Relaxed structures: YRuIn3

One point defect at a time was put into YRuIn3: Y vacancy; Ru-on-In antisite (14-fold site); In interstitial. The perfect cell has 30 atoms. Its lattice was held, and the atoms relaxed.

YRuIn3 (Pm-3m), relaxed in r2SCAN:
{"group": "Pm-3m", "cell": {"a": 6.834}, "sites": [["In", "1b", 0.5, 0.5, 0.5], ["In", "8g", 0.2179, 0.2179, 0.2179], ["Ru", "3d", 0, 0, 0.5], ["Y", "3c", 0, 0.5, 0.5]]}

YRuIn3 (Pm-3m), relaxed in PBEsol:
{"group": "Pm-3m", "cell": {"a": 6.776}, "sites": [["In", "1b", 0.5, 0.5, 0.5], ["In", "8g", 0.2187, 0.2187, 0.2187], ["Ru", "3d", 0, 0, 0.5], ["Y", "3c", 0, 0.5, 0.5]]}

A neutral Y vacancy in YRuIn3 (Pm-3m), 30-atom cell, relaxed in r2SCAN:
{"group": "I4/mmm", "cell": {"a": 9.664, "c": 13.667}, "sites": [["In", "4e", 0, 0, 0.2548], ["In", "16n", 0, 0.2543, 0.1053], ["In", "16n", 0, 0.2933, 0.3918], ["Ru", "4d", 0, 0.5, 0.25], ["Ru", "8h", 0.2442, 0.2442, 0.5], ["Y", "2b", 0, 0, 0.5], ["Y", "8f", 0.25, 0.25, 0.25]]}

A neutral Y vacancy in YRuIn3 (Pm-3m), 30-atom cell, relaxed in PBEsol:
{"group": "I4/mmm", "cell": {"a": 9.583, "c": 13.552}, "sites": [["In", "4e", 0, 0, 0.2562], ["In", "16n", 0, 0.2541, 0.1059], ["In", "16n", 0, 0.2921, 0.3913], ["Ru", "4d", 0, 0.5, 0.25], ["Ru", "8h", 0.2445, 0.2445, 0.5], ["Y", "2b", 0, 0, 0.5], ["Y", "8f", 0.25, 0.25, 0.25]]}

A neutral Ru-on-In antisite (14-fold site) in YRuIn3 (Pm-3m), 30-atom cell, relaxed in r2SCAN:
{"group": "Fm-3m", "cell": {"a": 13.667}, "sites": [["In", "4a", 0, 0, 0], ["In", "32f", 0.1251, 0.1251, 0.3749], ["In", "32f", 0.1527, 0.1527, 0.1527], ["Ru", "4b", 0, 0, 0.5], ["Ru", "24d", 0, 0.25, 0.25], ["Y", "24e", 0, 0, 0.2287]]}

A neutral Ru-on-In antisite (14-fold site) in YRuIn3 (Pm-3m), 30-atom cell, relaxed in PBEsol:
{"group": "Fm-3m", "cell": {"a": 13.552}, "sites": [["In", "4a", 0, 0, 0], ["In", "32f", 0.1248, 0.1248, 0.3752], ["In", "32f", 0.1526, 0.1526, 0.1526], ["Ru", "4b", 0, 0, 0.5], ["Ru", "24d", 0, 0.25, 0.25], ["Y", "24e", 0, 0, 0.2285]]}

A neutral In interstitial in YRuIn3 (Pm-3m), 30-atom cell, relaxed in r2SCAN:
{"group": "R3m", "cell": {"a": 9.664, "c": 23.673}, "sites": [["In", "3a", 0, 0, 0.1088], ["In", "3a", 0, 0, 0.2427], ["In", "3a", 0, 0, 0.3618], ["In", "3a", 0, 0, 0.4737], ["In", "3a", 0, 0, 0.6025], ["In", "3a", 0, 0, 0.7486], ["In", "3a", 0, 0, 0.8945], ["In", "9b", 0.004, 0.502, 0.1283], ["In", "9b", 0.0405, 0.5202, 0.6335], ["In", "9b", 0.1839, 0.3679, 0.2042], ["In", "9b", 0.1895, 0.3791, 0.7057], ["Ru", "9b", 0.1696, 0.3391, 0.5863], ["Ru", "9b", 0.1726, 0.3452, 0.085], ["Y", "9b", 0.1689, 0.3377, 0.8373], ["Y", "9b", 0.1767, 0.3534, 0.332]]}

A neutral In interstitial in YRuIn3 (Pm-3m), 30-atom cell, relaxed in PBEsol:
{"group": "R3m", "cell": {"a": 9.583, "c": 23.473}, "sites": [["In", "3a", 0, 0, 0.1086], ["In", "3a", 0, 0, 0.2432], ["In", "3a", 0, 0, 0.3634], ["In", "3a", 0, 0, 0.4763], ["In", "3a", 0, 0, 0.6045], ["In", "3a", 0, 0, 0.7479], ["In", "3a", 0, 0, 0.8932], ["In", "9b", 0.0033, 0.5016, 0.128], ["In", "9b", 0.04, 0.52, 0.6328], ["In", "9b", 0.1826, 0.3652, 0.2049], ["In", "9b", 0.1892, 0.3784, 0.7053], ["Ru", "9b", 0.1691, 0.3382, 0.5856], ["Ru", "9b", 0.1728, 0.3456, 0.0851], ["Y", "9b", 0.1693, 0.3386, 0.8367], ["Y", "9b", 0.1756, 0.3511, 0.3323]]}
